Relaxed structures from a DFT study of the reaction Si-O + NH3 → Si-NH2 + H-O of one molecule with one Si-O bond in amorphous silicon oxycarbide with 9% C and no H (modelled as Si42C10O64)

They can include metastable forms, forms that only their symmetry keeps from distorting, and reference structures, such as a clean host or a free molecule. Many lattices were held, and may come from another functional. Learned potentials proposed many of the starting structures, and made any amorphous part.

A cell of the film after the reaction (10 C, 3 H, 1 N, 64 O and 42 Si atoms), relaxed in r2SCAN+rVV10:
120
Lattice="12.1767 0.158 0.2167 0.1586 11.6059 -0.4266 0.2166 -0.4225 12.1184" pbc="T T T"
O 0.67 0.438 -0.002
Si 2.325 4.037 0.134
O 7.196 9.474 0.168
Si 4.439 6.022 0.257
C 4.853 7.852 0.518
C 3.675 2.803 0.569
Si 3.053 8.595 0.624
Si 5.407 3.312 0.942
Si 11.88 4.853 0.855
O 3.412 0.149 1.03
O 10.713 5.942 1.045
O 6.381 1.993 1.075
C 1.641 7.432 1.087
O 0.384 10.012 1.136
C 11.333 3.08 1.184
Si 9.384 2.996 1.34
C 8.284 4.598 1.416
Si 7.697 9.91 1.619
C 1.248 4.537 1.683
O 7.547 11.477 1.652
Si 3.101 1.548 1.79
O 3.77 5.745 1.8
Si 0.51 8.625 1.95
O 3.063 9.645 1.862
Si 9.504 5.732 2.054
O 9.228 9.702 2.095
O 1.533 1.744 2.177
Si 2.197 6.045 2.254
Si 5.689 7.791 2.302
O 11.238 8.114 2.308
Si 7.25 1.417 2.352
Si 0.476 2.969 2.389
O 5.675 3.919 2.458
O 8.888 7.131 2.506
O 8.712 2.116 2.558
O 6.332 6.356 2.626
O 6.843 8.906 2.556
Si 6.958 4.859 2.742
Si 9.78 8.424 2.876
O 5.167 10.878 2.944
O 3.884 1.601 3.21
Si 3.987 9.784 3.166
O 10.165 4.936 3.329
O 4.571 8.28 3.401
O 0.941 8.857 3.506
O 6.447 1.504 3.773
O 2.019 6.525 3.825
Si 5.033 0.778 4.004
O 12.172 3.052 4.159
O 7.681 4.6 4.19
O 3.09 10.374 4.343
O 9.781 8.477 4.492
Si 9.247 4.627 4.647
Si 1.139 7.686 4.614
O 11.911 7.132 5.24
O 9.787 3.223 5.261
Si 10.33 7.356 5.53
Si 3.447 11.429 5.524
O 4.672 0.59 5.586
Si 11.365 2.874 5.554
O 9.528 5.934 5.567
O 1.742 8.407 5.948
O 2.126 0.936 5.983
O 11.695 1.453 6.292
O 11.789 3.947 6.69
O 3.358 10.453 6.831
Si 0.825 0.825 6.949
O 0.809 10.832 6.879
O 10.066 7.975 6.989
Si 1.934 9.64 7.009
H 10.668 9.898 7.778
Si 11.063 4.289 8.103
O 11.164 5.881 8.142
O 1.237 1.756 8.221
O 9.525 3.754 8.215
Si 10.287 7.184 8.37
H 9.556 10.993 8.367
O 1.88 9.013 8.491
N 10.244 10.29 8.603
O 2.281 4.297 8.813
O 6.963 3.261 9.128
O 4.904 4.877 9.141
O 8.903 6.789 9.094
Si 1.269 3.048 9.246
O 3.341 6.926 9.195
O 11.912 3.733 9.349
O 11.27 8.143 9.26
Si 8.565 3.152 9.385
Si 3.382 5.299 9.524
O 8.978 1.59 9.601
Si 2.35 8.124 9.738
H 11.947 7.701 9.832
O 4.577 2.457 9.977
Si 5.648 3.698 9.984
O 6.802 7.865 10.199
Si 10.415 9.717 10.197
O 1.146 7.159 10.358
Si 8.356 7.428 10.489
O 3.564 0.141 10.592
O 8.785 4.041 10.723
O 11.327 1.33 10.765
Si 9.739 0.975 10.909
C 1.748 2.44 10.944
O 9.441 8.554 10.866
O 9.655 11.053 10.869
Si 3.499 1.72 10.952
O 11.877 9.739 10.98
O 5.287 9.855 11.061
C 2.631 9.208 11.245
Si 3.861 10.576 11.278
O 0.451 4.959 11.362
C 3.142 5.193 11.354
Si 6.1 8.533 11.506
Si 1.551 6.146 11.591
Si 0.282 1.466 11.678
O 8.207 6.327 11.688
Si 0.914 10.008 11.714
C 6.023 4.28 11.786
Si 7.876 4.737 11.892
O 9.124 1.81 12.134

A cell of the film with the gas or its products, at a minimum along the reaction's path (10 C, 3 H, 1 N, 64 O and 42 Si atoms), relaxed in r2SCAN+rVV10:
120
Lattice="11.4653 -0.0098 0.0348 -0.0104 11.7536 -0.1837 0.0364 -0.1831 11.8966" pbc="T T T"
O 2.331 5.507 -0.065
Si 0.906 6.253 -0.073
O 7.498 7.103 -0.053
O 1.077 7.87 -0.081
Si 8.137 8.58 0.139
Si 5.328 9.432 0.242
O 3.348 0.606 0.299
Si 2.569 3.936 0.341
O 0.197 10.313 0.383
O 9.268 5.369 0.508
Si 5.578 3.875 0.632
O 1.137 3.318 0.816
C 9.809 8.242 0.928
Si 8.72 3.912 0.961
O 3.927 9.172 1.06
C 6.918 9.485 1.224
Si 9.982 6.438 1.505
C 3.908 3.881 1.617
C 0.265 5.868 1.646
C 7.884 1.118 1.697
C 7.034 4.038 1.81
Si 3.143 0.179 1.856
O 4.139 6.741 1.931
Si 0.376 10.848 1.884
O 11.176 0.553 2.017
Si 0.173 3.942 1.987
Si 7.5 11.141 2.033
C 9.951 3.209 2.126
O 1.96 10.933 2.121
O 9.083 10.775 2.226
O 4.568 11.369 2.165
Si 9.81 1.344 2.379
Si 3.748 8.249 2.385
O 6.781 6.831 2.533
Si 9.649 9.274 2.509
O 2.86 1.501 2.691
Si 6.871 8.426 2.736
Si 6.98 2.435 2.768
Si 3.89 5.369 2.762
O 2.149 8.086 2.818
O 9.334 6.179 2.996
O 11.16 9.742 2.967
Si 3.92 2.651 3.055
Si 1.211 6.704 3.087
O 5.445 2.084 3.218
Si 6.73 5.333 3.158
O 0.844 3.525 3.428
O 8.397 8.683 3.416
C 5.226 8.928 3.521
Si 5.157 10.762 3.542
O 6.721 11.247 3.502
O 5.209 5.008 3.624
C 2.46 5.666 3.946
Si 9.46 3.119 3.951
O 9.924 1.536 4.053
O 7.836 2.864 4.099
O 0.015 6.792 4.232
O 3.269 3.156 4.477
Si 10.062 6.011 4.454
Si 1.887 4.036 4.56
O 7.414 5.389 4.636
O 4.141 11.232 4.72
O 10.032 4.391 4.788
O 4.494 6.997 5.176
Si 5.44 8.26 5.209
Si 2.963 6.614 5.45
O 9.309 6.747 5.673
O 6.877 7.733 5.748
O 2.035 7.931 5.82
Si 7.744 6.361 5.883
O 1.151 4.071 6.008
Si 4.032 10.667 6.238
O 4.922 9.305 6.33
O 3.188 5.771 6.807
O 2.553 10.304 6.774
Si 1.736 8.913 7.119
O 4.89 -0.046 7.277
O 7.535 5.6 7.286
O 0.205 9.322 7.479
Si 0.996 4.431 7.592
H 4.656 8.133 7.67
O 10.91 4.462 8.141
O 1.261 5.952 8.147
H 5.377 6.734 8.207
Si 2.88 6.513 8.277
N 4.582 7.357 8.332
O 2 3.423 8.394
O 2.332 8.11 8.397
O 10.351 7.276 8.476
Si 5.7 0.038 8.646
O 9.338 9.993 8.586
O 6.573 1.389 8.663
Si 10.575 8.881 8.654
O 6.743 10.583 8.783
O 4.653 3.164 8.889
Si 7.648 5.244 8.871
Si 10.615 5.776 9.133
O 7.16 3.769 9.259
H 4.711 7.784 9.256
Si 3.249 3.797 9.365
O 3.388 5.422 9.416
Si 6.048 2.651 9.543
O 9.076 5.432 9.542
O 6.592 6.275 9.547
Si 8.148 10.471 9.627
O 4.487 0.218 9.725
O 11.056 8.999 10.188
O 11.447 5.733 10.569
O 8.154 9.197 10.631
O 8.235 0.097 10.752
O 3.038 3.097 10.825
Si 6.179 6.503 11.087
O 5.319 7.913 11.135
Si 4.753 0.444 11.307
C 5.923 2.017 11.385
O 5.417 10.718 11.451
O 8.633 2.702 11.571
O 5.574 5.083 11.61
Si 7.719 1.344 11.745
Si 11.307 8.684 11.734

A cell of the film with the gas or its products, at a minimum along the reaction's path (10 C, 3 H, 1 N, 64 O and 42 Si atoms), relaxed in r2SCAN+rVV10:
120
Lattice="11.4653 -0.0098 0.0348 -0.0104 11.7536 -0.1837 0.0364 -0.1831 11.8966" pbc="T T T"
Si 8.24 8.612 0.139
O 3.395 0.566 0.306
Si 2.557 3.831 0.252
Si 5.466 9.53 0.303
O 0.38 10.268 0.356
O 9.323 5.385 0.468
Si 5.621 3.942 0.559
O 1.159 3.27 0.857
Si 8.766 3.934 0.916
C 9.915 8.272 0.904
O 4.014 9.27 1.043
C 7.045 9.521 1.254
C 3.915 3.944 1.521
Si 10.046 6.455 1.456
C 7.94 1.145 1.649
C 0.34 5.874 1.579
C 7.079 4.064 1.75
Si 3.206 0.217 1.878
O 11.224 0.547 1.934
O 4.16 6.81 1.859
Si 0.462 10.857 1.851
Si 0.217 3.96 2
Si 7.595 11.18 2.029
C 9.995 3.229 2.092
O 2.027 10.982 2.174
O 4.64 11.448 2.19
Si 9.872 1.358 2.332
Si 3.801 8.321 2.347
O 9.173 10.814 2.259
O 6.82 6.881 2.461
Si 9.735 9.299 2.498
O 2.904 1.572 2.656
Si 7.024 2.468 2.717
Si 3.904 5.436 2.684
O 2.184 8.137 2.732
Si 6.951 8.465 2.746
O 9.373 6.172 2.931
O 11.247 9.765 2.947
Si 3.961 2.73 3.001
Si 1.243 6.754 3.026
Si 6.756 5.374 3.069
O 5.48 2.15 3.159
O 8.497 8.68 3.409
O 0.855 3.594 3.479
O 5.233 5.022 3.507
C 5.3 9.006 3.503
Si 5.257 10.833 3.544
O 6.819 11.317 3.495
Si 9.495 3.134 3.911
C 2.488 5.738 3.908
O 9.98 1.554 4.007
O 7.874 2.885 4.057
O 0.019 6.823 4.153
O 3.314 3.237 4.433
Si 10.072 6.031 4.406
Si 1.945 4.131 4.56
O 7.42 5.443 4.552
O 4.271 11.316 4.731
O 10.05 4.414 4.76
O 4.508 7.024 4.912
Si 5.417 8.298 5.188
Si 2.987 6.789 5.36
O 9.303 6.771 5.619
O 1.966 8.079 5.576
O 6.866 7.791 5.709
Si 7.723 6.409 5.807
O 1.338 4.279 6.077
Si 3.998 10.674 6.194
O 4.707 9.21 6.315
O 2.41 10.497 6.498
Si 1.579 9.117 6.802
O 3.328 6.277 6.865
O 7.456 5.618 7.174
O 0.029 9.357 7.244
O 4.872 11.586 7.154
Si 1.082 4.478 7.684
O 10.969 4.626 8.08
O 2.166 8.408 8.117
Si 2.746 6.903 8.247
O 1.899 3.28 8.423
O 1.515 5.875 8.431
O 10.306 7.301 8.495
Si 10.57 8.924 8.583
O 9.354 10.041 8.552
Si 5.726 -0.092 8.684
O 6.667 1.233 8.687
O 4.494 2.472 8.736
Si 7.441 5.266 8.746
O 6.77 10.463 8.824
O 6.831 3.812 9.055
Si 10.428 5.784 9.137
H 4.772 7.114 9.226
Si 3.257 3.323 9.316
O 3.959 4.759 9.336
Si 5.98 2.508 9.432
O 8.906 5.324 9.406
O 6.52 6.401 9.458
N 3.804 7.165 9.537
Si 8.194 10.494 9.627
O 4.538 0.045 9.791
H 3.745 5.515 9.929
H 3.648 8.06 9.988
O 11.164 9.066 10.09
O 11.268 5.735 10.553
O 8.282 0.141 10.706
O 8.315 9.268 10.667
O 2.966 2.777 10.829
Si 6.272 6.605 11.049
O 5.517 8.048 11.208
Si 4.808 0.455 11.332
C 5.939 2.05 11.328
O 8.66 2.74 11.513
O 2.275 5.145 11.509
O 5.671 5.194 11.608
O 1.168 7.619 11.639
Si 11.405 8.69 11.643
O 5.61 10.838 11.576
Si 7.748 1.376 11.694
Si 0.922 6.01 11.701
O 7.687 6.952 11.733

A cell of the film after the reaction (10 C, 3 H, 1 N, 64 O and 42 Si atoms), relaxed in r2SCAN+rVV10:
120
Lattice="11.4653 -0.0098 0.0348 -0.0104 11.7536 -0.1837 0.0364 -0.1831 11.8966" pbc="T T T"
Si 8.188 8.62 0.17
O 3.349 0.532 0.317
Si 2.529 3.828 0.271
Si 5.369 9.443 0.256
O 9.243 5.356 0.488
O 0.35 10.267 0.458
Si 5.596 3.903 0.612
O 1.11 3.265 0.821
C 9.866 8.27 0.933
Si 8.71 3.909 0.975
O 3.93 9.228 1.031
C 6.936 9.487 1.263
Si 9.979 6.44 1.455
C 3.887 3.915 1.553
C 0.266 5.855 1.561
C 7.883 1.113 1.736
C 7.026 4.024 1.823
O 4.059 6.772 1.813
Si 3.166 0.166 1.892
O 11.175 0.524 2.027
Si 0.167 3.939 1.979
Si 0.413 10.836 1.954
C 9.948 3.204 2.133
Si 7.509 11.131 2.066
O 4.6 11.37 2.187
Si 3.695 8.272 2.32
O 9.093 10.77 2.265
O 1.987 10.957 2.254
Si 9.821 1.335 2.398
O 6.782 6.843 2.448
Si 9.664 9.268 2.541
O 2.879 1.531 2.66
Si 3.841 5.425 2.692
O 2.079 8.115 2.704
Si 6.985 2.44 2.792
Si 6.856 8.42 2.768
O 9.333 6.164 2.946
Si 3.925 2.692 3.007
Si 1.151 6.726 2.987
O 11.163 9.748 3.029
Si 6.7 5.359 3.096
O 5.44 2.119 3.211
O 0.848 3.577 3.427
O 8.403 8.653 3.427
O 6.733 11.183 3.537
O 5.163 5.137 3.571
C 5.151 8.867 3.557
Si 5.161 10.73 3.56
C 2.414 5.756 3.89
Si 9.464 3.122 3.963
O 9.948 1.544 4.069
O 7.844 2.854 4.125
O 11.437 6.807 4.201
O 3.297 3.251 4.408
Si 10.021 6.023 4.426
Si 1.901 4.1 4.55
O 7.392 5.397 4.563
O 4.196 11.323 4.711
O 10.022 4.411 4.785
Si 5.283 8.224 5.296
Si 2.713 6.826 5.357
O 4.304 6.969 5.454
O 9.238 6.762 5.634
O 1.907 8.248 5.608
O 6.766 7.712 5.71
Si 7.666 6.362 5.825
O 1.293 4.133 6.03
Si 4.019 10.772 6.219
O 4.777 9.342 6.344
O 2.452 10.605 6.612
O 2.424 6.109 6.841
Si 1.591 9.247 6.896
O 7.408 5.552 7.186
O 4.932 -0.026 7.298
O 0.058 9.526 7.354
Si 1.421 4.822 7.584
O 11.303 5.077 7.918
O 2.182 8.5 8.199
O 2.17 3.552 8.306
Si 2.796 7.019 8.319
N 4.406 7.301 8.483
H 4.755 8.249 8.473
O 10.303 7.466 8.556
O 9.333 10.152 8.622
Si 5.727 -0.03 8.68
O 6.714 1.253 8.746
H 5.123 6.617 8.653
Si 10.573 9.073 8.665
O 4.628 2.664 8.786
Si 7.576 5.214 8.758
O 6.723 10.487 8.839
O 1.83 5.963 9.014
Si 10.558 5.932 9.088
O 7.01 3.778 9.189
O 9.097 5.272 9.23
Si 3.38 3.49 9.361
Si 6.074 2.527 9.525
O 6.685 6.327 9.523
O 4.096 4.921 9.643
Si 8.133 10.512 9.677
O 4.507 0.13 9.754
O 11.149 9.186 10.176
H 3.586 5.455 10.275
O 11.224 5.79 10.586
O 8.24 9.249 10.678
O 8.215 0.116 10.803
O 2.949 2.841 10.805
Si 6.277 6.55 11.07
O 5.395 7.926 11.183
Si 4.756 0.417 11.329
C 5.913 2.013 11.395
O 5.497 10.742 11.5
O 8.608 2.704 11.585
O 2.283 5.188 11.617
O 5.713 5.154 11.684
Si 0.899 6.036 11.706
O 1.138 7.646 11.686
Si 11.375 8.715 11.705
Si 7.696 1.347 11.79
O 7.652 6.958 11.79

A cell of the film with the gas or its products, at a minimum along the reaction's path (10 C, 3 H, 1 N, 64 O and 42 Si atoms), relaxed in r2SCAN+rVV10:
120
Lattice="11.5211 0.0333 0.2848 0.0338 11.5168 0.5109 0.2905 0.5199 11.7174" pbc="T T T"
O 0.164 8.829 0.475
Si 11.004 0.716 0.58
Si 7.859 7.404 0.57
O 4.784 2.668 0.784
C 4.264 5.512 0.861
O 9.67 1.336 1.29
H 5.039 8.682 1.303
O 1.571 4.443 1.387
O 11.319 6.422 1.4
Si 0.36 3.32 1.474
O 6.955 4.447 1.479
O 6.57 7.03 1.494
N 4.152 8.235 1.511
O 2.635 1.229 1.561
Si 9.929 5.594 1.574
O 8.695 8.409 1.556
H 3.454 8.972 1.61
Si 5.857 5.626 1.841
O 10.416 4.091 1.919
Si 3.91 2.142 2.034
Si 0.389 9.263 2.009
Si 2.901 5.107 2.111
C 0.177 11.102 2.171
O 7.358 1.445 2.276
H 4.272 7.831 2.437
Si 1.414 0.634 2.507
Si 8.855 1.043 2.633
O 1.811 8.8 2.622
O 4.814 1.102 2.889
O 9.209 6.237 2.871
C 0.694 2.299 3.057
C 3.516 3.643 3.13
O 2.513 6.407 3.072
Si 9.095 7.862 3.063
Si 6.252 1.572 3.432
O 5.535 5.559 3.432
C 10.631 8.676 3.618
O 8.977 10.979 3.555
Si 2.328 7.849 3.849
Si 10.482 10.486 3.846
O 6.224 3.099 3.89
O 9.495 1.717 3.965
Si 2.034 3.168 4.075
Si 5.036 4.151 4.103
O 7.949 7.997 4.189
O 2.104 11.172 4.166
O 3.773 8.503 4.309
O 6.727 0.682 4.646
Si 10.839 2.338 4.604
O 1.332 4.517 4.677
O 10.361 3.82 5.083
O 2.511 2.154 5.267
Si 11.1 7.969 5.321
Si 1.282 10.311 5.307
O 11.228 10.803 5.267
O 10.932 6.353 5.356
C 1.32 8.385 5.368
O 5.802 7.654 5.647
Si 7.293 8.213 5.633
O 4.959 4.284 5.707
Si 11.424 4.863 5.688
O 3.5 6.432 5.696
Si 4.24 7.903 5.756
O 7.287 9.792 5.905
O 11.52 1.685 5.97
Si 1.51 1.322 6.239
Si 6.537 11.145 6.313
O 4.945 10.847 6.45
Si 4.062 5.22 6.636
O 10.269 8.559 6.602
O 8.03 7.487 6.871
C 1.885 11.025 6.868
O 2.833 4.35 7.163
Si 1.788 8.02 7.231
O 11.68 4.59 7.267
C 3.604 8.571 7.415
Si 3.665 10.507 7.399
O 7.308 11.754 7.592
O 1.791 1.733 7.789
O 4.864 5.97 7.813
O 1.568 6.526 7.844
Si 9.167 8.233 7.755
Si 1.477 4.895 7.862
O 0.785 8.932 8.189
O 8.696 9.627 8.443
Si 0.864 10.535 8.377
Si 4.592 7.381 8.595
O 3.916 11.543 8.68
O 11.017 11.426 8.847
Si 2.6 0.771 8.862
O 9.623 7.213 8.919
O 6.052 8.08 8.852
Si 7.875 10.967 8.881
O 1.481 4.132 9.269
Si 10.263 0.799 9.514
O 10.432 2.423 9.479
O 6.531 10.557 9.687
O 1.706 10.978 9.714
O 8.744 11.932 9.829
O 10.686 5.046 10.005
O 3.946 6.925 10.001
O 2.788 1.76 10.103
Si 6.252 9.049 10.144
Si 10.221 6.581 10.281
Si 2.144 3.242 10.454
O 11.549 7.476 10.632
Si 10.494 3.564 10.661
O 3.508 4.108 10.763
O 6.415 4.737 10.844
O 7.58 8.653 10.98
O 4.888 8.932 10.971
O 8.943 3.685 11.293
C 0.534 2.933 11.522
Si 4.889 4.512 11.54
O 10.87 11.905 11.491
Si 4.021 7.598 11.574
Si 7.881 4.867 11.675
Si 0.798 7.832 11.708
C 9.079 6.403 11.764
O 2.39 7.74 11.753

A cell of the film with the gas or its products, at a minimum along the reaction's path (10 C, 3 H, 1 N, 64 O and 42 Si atoms), relaxed in r2SCAN+rVV10:
120
Lattice="11.5211 0.0333 0.2848 0.0338 11.5168 0.5109 0.2905 0.5199 11.7174" pbc="T T T"
O 0.162 8.769 0.495
Si 10.976 0.666 0.621
Si 7.811 7.371 0.639
O 4.777 2.58 0.851
C 4.183 5.445 0.876
O 9.631 1.268 1.334
O 1.506 4.405 1.444
H 5.701 9.484 1.442
Si 0.303 3.276 1.522
O 6.854 4.461 1.514
O 11.213 6.373 1.454
O 2.624 1.191 1.613
Si 9.84 5.527 1.633
O 6.492 7.057 1.556
O 8.683 8.36 1.616
Si 5.766 5.659 1.869
O 10.349 4.029 1.972
Si 0.44 9.227 2.017
Si 3.892 2.095 2.115
Si 2.844 5.064 2.155
C 0.174 11.059 2.197
O 7.323 1.363 2.346
Si 1.393 0.599 2.546
O 1.902 8.787 2.543
Si 8.833 0.988 2.692
O 9.142 6.183 2.937
O 4.796 1.071 2.991
C 0.661 2.258 3.101
O 2.504 6.383 3.085
Si 9.113 7.817 3.114
C 3.485 3.606 3.173
Si 6.237 1.569 3.515
O 5.439 5.566 3.452
C 10.67 8.62 3.637
O 8.979 10.925 3.608
Si 2.381 7.863 3.794
O 6.205 3.12 3.881
Si 10.49 10.426 3.864
O 9.459 1.698 4.007
Si 2.004 3.136 4.115
Si 5.004 4.15 4.137
O 2.093 11.151 4.205
O 8.004 8.02 4.26
O 3.807 8.5 4.284
Si 10.806 2.308 4.65
O 1.326 4.503 4.694
O 6.727 0.764 4.782
O 10.358 3.799 5.133
O 2.465 2.145 5.329
Si 1.269 10.288 5.339
O 11.213 10.768 5.291
O 10.936 6.323 5.426
Si 11.11 7.94 5.366
C 1.338 8.374 5.359
O 5.803 7.679 5.629
O 4.977 4.29 5.744
Si 11.434 4.834 5.736
O 3.518 6.433 5.736
Si 4.242 7.915 5.742
Si 7.284 8.247 5.669
O 7.253 9.829 5.923
O 11.47 1.647 6.015
Si 1.46 1.304 6.287
Si 6.512 11.169 6.394
O 4.912 10.893 6.485
O 10.245 8.511 6.646
Si 4.135 5.263 6.695
O 7.957 7.51 6.936
C 1.847 11.015 6.907
O 0.223 4.492 7.015
Si 1.796 8.009 7.226
O 2.934 4.391 7.298
C 3.605 8.591 7.405
Si 3.637 10.515 7.424
O 7.259 11.712 7.71
O 1.732 1.723 7.838
O 4.992 6.075 7.803
O 1.548 6.52 7.835
Si 9.128 8.209 7.809
Si 1.518 4.891 7.908
O 0.783 8.9 8.202
Si 0.821 10.502 8.406
O 8.64 9.585 8.511
Si 4.593 7.454 8.61
O 3.866 11.531 8.729
Si 2.54 0.748 8.899
O 9.567 7.153 8.95
O 10.958 11.372 8.893
Si 7.768 10.873 8.996
O 5.847 8.22 9.246
O 1.46 4.141 9.327
O 10.333 2.348 9.548
Si 10.195 0.716 9.577
O 1.655 10.951 9.748
O 6.395 10.554 9.78
O 3.722 6.846 9.853
O 10.598 4.979 10.049
O 8.678 11.808 9.961
O 2.731 1.725 10.15
Si 10.138 6.518 10.319
Si 2.086 3.209 10.5
Si 6.068 9.199 10.639
Si 10.412 3.504 10.716
O 11.465 7.416 10.668
O 3.469 4.04 10.843
O 6.357 4.656 10.882
O 7.554 8.642 11.064
O 8.869 3.634 11.373
Si 3.825 7.283 11.418
O 4.705 8.657 11.44
O 10.845 11.84 11.543
C 0.477 2.893 11.563
Si 4.861 4.413 11.609
Si 7.811 4.831 11.729
C 9.004 6.353 11.817
O 2.277 7.523 11.813
Si 0.697 7.752 11.753
H 5.354 11.177 12.199
N 6.113 10.495 12.27
H 6.985 11.027 12.307

A cell of the film after the reaction (10 C, 3 H, 1 N, 64 O and 42 Si atoms), relaxed in r2SCAN+rVV10:
120
Lattice="11.5211 0.0333 0.2848 0.0338 11.5168 0.5109 0.2905 0.5199 11.7174" pbc="T T T"
O 0.386 8.75 0.497
Si 11.029 0.708 0.619
Si 7.685 7.461 0.598
O 4.756 2.536 0.815
N 3.824 8.138 0.872
C 4.196 5.334 0.962
O 9.687 1.305 1.328
O 11.121 6.417 1.421
H 4.663 8.138 1.447
H 3.063 8.594 1.366
O 6.897 4.413 1.515
O 6.424 7.021 1.546
O 2.597 1.208 1.605
Si 0.289 3.309 1.563
O 1.494 4.431 1.565
Si 9.763 5.554 1.602
O 8.626 8.38 1.581
O 10.321 4.066 1.944
Si 5.795 5.579 1.908
Si 0.458 9.227 2.034
Si 3.891 2.066 2.094
C 0.193 11.06 2.186
O 7.376 1.495 2.256
Si 2.872 5.01 2.251
Si 1.39 0.604 2.551
Si 8.849 1.028 2.664
O 1.886 8.797 2.665
O 4.815 1.024 2.91
O 9.079 6.201 2.914
C 0.653 2.254 3.125
O 2.558 6.374 3.136
Si 9.078 7.838 3.071
C 3.517 3.55 3.227
Si 6.258 1.51 3.415
O 5.524 5.466 3.499
C 10.66 8.629 3.597
O 9 10.957 3.566
Si 10.5 10.444 3.848
Si 2.438 7.841 3.87
O 9.465 1.705 4.009
O 6.189 2.98 4.037
Si 2.018 3.096 4.143
Si 5.036 4.079 4.216
O 7.966 8.041 4.214
O 2.115 11.16 4.198
O 3.88 8.484 4.317
O 6.809 0.489 4.474
Si 10.809 2.294 4.677
O 1.359 4.469 4.727
O 10.373 3.787 5.165
O 10.99 6.309 5.294
Si 11.174 7.92 5.295
Si 1.309 10.288 5.339
O 11.245 10.752 5.278
O 2.484 2.118 5.356
C 1.389 8.364 5.376
Si 11.454 4.839 5.723
O 5.847 7.569 5.699
Si 7.322 8.165 5.669
O 4.999 4.319 5.814
O 3.527 6.455 5.794
Si 4.301 7.912 5.787
O 11.483 1.632 6.039
O 7.305 9.715 6.027
Si 1.476 1.291 6.316
Si 6.665 11.147 6.295
O 5.069 10.943 6.529
O 10.354 8.463 6.593
O 7.642 0.331 6.842
Si 4.115 5.269 6.753
O 8.088 7.439 6.879
C 1.929 11.015 6.892
O 0.201 4.613 7.028
O 2.896 4.371 7.274
Si 1.856 8.027 7.252
C 3.67 8.64 7.433
Si 3.742 10.593 7.411
Si 9.234 8.199 7.736
O 1.736 1.723 7.864
Si 1.517 4.921 7.924
O 4.875 6.062 7.95
O 1.653 6.55 7.926
O 0.837 8.913 8.218
O 8.93 9.653 8.392
Si 0.965 10.507 8.421
Si 4.69 7.543 8.642
O 3.951 11.703 8.63
Si 8.164 11.063 8.684
Si 2.631 0.792 8.905
O 9.544 7.139 8.91
O 6.106 8.29 8.901
O 11.154 11.452 8.879
O 8.872 0.516 9.213
O 1.456 4.15 9.326
O 6.777 10.757 9.388
Si 10.403 0.859 9.516
O 10.527 2.485 9.532
O 1.829 10.934 9.745
O 4.164 7.215 10.14
Si 6.241 9.436 10.078
O 2.756 1.77 10.163
O 10.687 5.096 10.152
Si 10.083 6.596 10.321
Si 2.105 3.245 10.508
O 4.833 9.951 10.607
Si 10.496 3.591 10.746
O 11.307 7.615 10.663
O 3.477 4.111 10.806
O 6.352 4.648 10.883
O 7.351 8.867 11.13
O 8.921 3.687 11.334
H 4.46 9.553 11.461
O 10.952 11.918 11.501
C 0.523 2.948 11.598
Si 4.865 4.388 11.613
O 2.137 7.158 11.6
Si 7.811 4.839 11.7
Si 3.75 7.233 11.702
Si 0.656 7.73 11.712
C 8.9 6.426 11.769
